Relaxed structures from a DFT study of these cases:
- pseudomorphic Rh on Fe(100)
- Rh (Fm-3m)

They can include metastable forms and reference structures, such as a clean host or a free molecule. Learned potentials proposed many of the starting structures, and made any amorphous part.

Whole layers (Fe10Rh, net moment 28.6 μB), relaxed in r2SCAN+rVV10 with the first 2 atoms held:
11
Lattice="2.8548 0 0 0 2.8548 0 0 0 34.8" pbc="T T F"
Fe 0 0 2
Fe 1.427 1.427 3.427
Fe 0 0 4.866
Fe 1.427 1.427 6.298
Fe 0 0 7.725
Fe 1.427 1.427 9.147
Fe 0 0 10.582
Fe 1.427 1.427 12.006
Fe 0 0 13.423
Fe 1.427 1.427 14.902
Rh 0 0 16.351

Whole layers (Fe10Rh, net moment 23.6 μB), relaxed in PBEsol with the first 2 atoms held:
11
Lattice="2.7866 0 0 0 2.7866 0 0 0 33.9686" pbc="T T F"
Fe 0 0 1.952
Fe 1.393 1.393 3.346
Fe 0 0 4.761
Fe 1.393 1.393 6.153
Fe 0 0 7.538
Fe 1.393 1.393 8.938
Fe 0 0 10.318
Fe 1.393 1.393 11.724
Fe 0 0 13.11
Fe 1.393 1.393 14.546
Rh 0 0 16.034

Whole layers (Fe10Rh, net moment 24.3 μB), relaxed in rev-vdW-DF2 with the first 2 atoms held:
11
Lattice="2.8129 0 0 0 2.8129 0 0 0 34.2891" pbc="T T F"
Fe 0 0 1.971
Fe 1.406 1.406 3.377
Fe 0 0 4.815
Fe 1.406 1.406 6.223
Fe 0 0 7.625
Fe 1.406 1.406 9.034
Fe 0 0 10.431
Fe 1.406 1.406 11.849
Fe 0 0 13.25
Fe 1.406 1.406 14.702
Rh 0 0 16.205

Whole layers (Fe10Rh, net moment 25.7 μB), relaxed in RPBE with the first 2 atoms held:
11
Lattice="2.8608 0 0 0 2.8608 0 0 0 34.8731" pbc="T T F"
Fe 0 0 2.004
Fe 1.43 1.43 3.435
Fe 0 0 4.911
Fe 1.43 1.43 6.356
Fe 0 0 7.792
Fe 1.43 1.43 9.222
Fe 0 0 10.654
Fe 1.43 1.43 12.096
Fe 0 0 13.531
Fe 1.43 1.43 15.025
Rh 0 0 16.536

Whole layers (Fe10Rh2, net moment 29.9 μB), relaxed in r2SCAN+rVV10 with the first 2 atoms held:
12
Lattice="2.8548 0 0 0 2.8548 0 0 0 34.8" pbc="T T F"
Fe 0 0 2
Fe 1.427 1.427 3.427
Fe 0 0 4.866
Fe 1.427 1.427 6.295
Fe 0 0 7.723
Fe 1.427 1.427 9.146
Fe 0 0 10.576
Fe 1.427 1.427 12.005
Fe 0 0 13.437
Fe 1.427 1.427 14.861
Rh 0 0 16.428
Rh 1.427 1.427 18.169

Whole layers (Fe10Rh2, net moment 22.5 μB), relaxed in PBEsol with the first 2 atoms held:
12
Lattice="2.7866 0 0 0 2.7866 0 0 0 33.9686" pbc="T T F"
Fe 0 0 1.952
Fe 1.393 1.393 3.346
Fe 0 0 4.762
Fe 1.393 1.393 6.155
Fe 0 0 7.541
Fe 1.393 1.393 8.94
Fe 0 0 10.325
Fe 1.393 1.393 11.722
Fe 0 0 13.124
Fe 1.393 1.393 14.521
Rh 0 0 16.108
Rh 1.393 1.393 17.885

Whole layers (Fe10Rh2, net moment 23.1 μB), relaxed in rev-vdW-DF2 with the first 2 atoms held:
12
Lattice="2.8129 0 0 0 2.8129 0 0 0 34.2891" pbc="T T F"
Fe 0 0 1.971
Fe 1.406 1.406 3.377
Fe 0 0 4.814
Fe 1.406 1.406 6.224
Fe 0 0 7.623
Fe 1.406 1.406 9.033
Fe 0 0 10.433
Fe 1.406 1.406 11.844
Fe 0 0 13.259
Fe 1.406 1.406 14.672
Rh 0 0 16.264
Rh 1.406 1.406 18.064

Whole layers (Fe10Rh2, net moment 24.4 μB), relaxed in RPBE with the first 2 atoms held:
12
Lattice="2.8608 0 0 0 2.8608 0 0 0 34.8731" pbc="T T F"
Fe 0 0 2.004
Fe 1.43 1.43 3.435
Fe 0 0 4.912
Fe 1.43 1.43 6.359
Fe 0 0 7.795
Fe 1.43 1.43 9.228
Fe 0 0 10.663
Fe 1.43 1.43 12.105
Fe 0 0 13.555
Fe 1.43 1.43 15.005
Rh 0 0 16.599
Rh 1.43 1.43 18.412

Whole layers (Fe10Rh3, net moment 25.9 μB), relaxed in r2SCAN+rVV10 with the first 2 atoms held:
13
Lattice="2.8548 0 0 0 2.8548 0 0 0 34.8" pbc="T T F"
Fe 0 0 2
Fe 1.427 1.427 3.427
Fe 0 0 4.866
Fe 1.427 1.427 6.298
Fe 0 0 7.726
Fe 1.427 1.427 9.148
Fe 0 0 10.583
Fe 1.427 1.427 12.008
Fe 0 0 13.432
Fe 1.427 1.427 14.874
Rh 0 0 16.39
Rh 1.427 1.427 18.274
Rh 0 0 19.93

Whole layers (Fe10Rh3, net moment 22.6 μB), relaxed in PBEsol with the first 2 atoms held:
13
Lattice="2.7866 0 0 0 2.7866 0 0 0 33.9686" pbc="T T F"
Fe 0 0 1.952
Fe 1.393 1.393 3.346
Fe 0 0 4.761
Fe 1.393 1.393 6.155
Fe 0 0 7.539
Fe 1.393 1.393 8.941
Fe 0 0 10.322
Fe 1.393 1.393 11.722
Fe 0 0 13.116
Fe 1.393 1.393 14.519
Rh 0 0 16.105
Rh 1.393 1.393 17.991
Rh 0 0 19.691

Whole layers (Fe10Rh3, net moment 23.3 μB), relaxed in rev-vdW-DF2 with the first 2 atoms held:
13
Lattice="2.8129 0 0 0 2.8129 0 0 0 34.2891" pbc="T T F"
Fe 0 0 1.971
Fe 1.406 1.406 3.377
Fe 0 0 4.814
Fe 1.406 1.406 6.225
Fe 0 0 7.622
Fe 1.406 1.406 9.034
Fe 0 0 10.43
Fe 1.406 1.406 11.843
Fe 0 0 13.253
Fe 1.406 1.406 14.673
Rh 0 0 16.268
Rh 1.406 1.406 18.168
Rh 0 0 19.883

Whole layers (Fe10Rh3, net moment 24.6 μB), relaxed in RPBE with the first 2 atoms held:
13
Lattice="2.8608 0 0 0 2.8608 0 0 0 34.8731" pbc="T T F"
Fe 0 0 2.004
Fe 1.43 1.43 3.435
Fe 0 0 4.911
Fe 1.43 1.43 6.358
Fe 0 0 7.792
Fe 1.43 1.43 9.225
Fe 0 0 10.656
Fe 1.43 1.43 12.099
Fe 0 0 13.543
Fe 1.43 1.43 15.004
Rh 0 0 16.602
Rh 1.43 1.43 18.52
Rh 0 0 20.237

Whole layers (Fe10Rh, net moment 29.1 μB), relaxed in r2SCAN+rVV10 with the first 2 atoms held:
11
Lattice="2.8548 0 0 0 2.8548 0 0 0 34.8" pbc="T T F"
Fe 0 0 2
Fe 1.427 1.427 3.427
Fe 0 0 4.866
Fe 1.427 1.427 6.298
Fe 0 0 7.723
Fe 1.427 1.427 9.148
Fe 0 0 10.584
Fe 1.427 1.427 12.01
Fe 0 0 13.429
Rh 1.427 1.427 15.052
Fe 0 0 16.557

Whole layers (Fe10Rh, net moment 24.4 μB), relaxed in PBEsol with the first 2 atoms held:
11
Lattice="2.7866 0 0 0 2.7866 0 0 0 33.9686" pbc="T T F"
Fe 0 0 1.952
Fe 1.393 1.393 3.346
Fe 0 0 4.766
Fe 1.393 1.393 6.154
Fe 0 0 7.546
Fe 1.393 1.393 8.94
Fe 0 0 10.327
Fe 1.393 1.393 11.733
Fe 0 0 13.134
Rh 1.393 1.393 14.757
Fe 0 0 16.366

Whole layers (Fe10Rh, net moment 25.1 μB), relaxed in rev-vdW-DF2 with the first 2 atoms held:
11
Lattice="2.8129 0 0 0 2.8129 0 0 0 34.2891" pbc="T T F"
Fe 0 0 1.971
Fe 1.406 1.406 3.377
Fe 0 0 4.816
Fe 1.406 1.406 6.223
Fe 0 0 7.627
Fe 1.406 1.406 9.031
Fe 0 0 10.436
Fe 1.406 1.406 11.855
Fe 0 0 13.278
Rh 1.406 1.406 14.912
Fe 0 0 16.536

Whole layers (Fe10Rh, net moment 26.6 μB), relaxed in RPBE with the first 2 atoms held:
11
Lattice="2.8608 0 0 0 2.8608 0 0 0 34.8731" pbc="T T F"
Fe 0 0 2.004
Fe 1.43 1.43 3.435
Fe 0 0 4.911
Fe 1.43 1.43 6.358
Fe 0 0 7.794
Fe 1.43 1.43 9.229
Fe 0 0 10.674
Fe 1.43 1.43 12.124
Fe 0 0 13.589
Rh 1.43 1.43 15.244
Fe 0 0 16.846

Whole layers (Fe10Rh, net moment 29 μB), relaxed in r2SCAN+rVV10 with the first 2 atoms held:
11
Lattice="2.8548 0 0 0 2.8548 0 0 0 34.8" pbc="T T F"
Fe 0 0 2
Fe 1.427 1.427 3.427
Fe 0 0 4.866
Fe 1.427 1.427 6.297
Fe 0 0 7.722
Fe 1.427 1.427 9.146
Fe 0 0 10.581
Fe 1.427 1.427 12.006
Fe 0 0 13.425
Rh 1.427 1.427 15.048
Fe 0 0 16.553
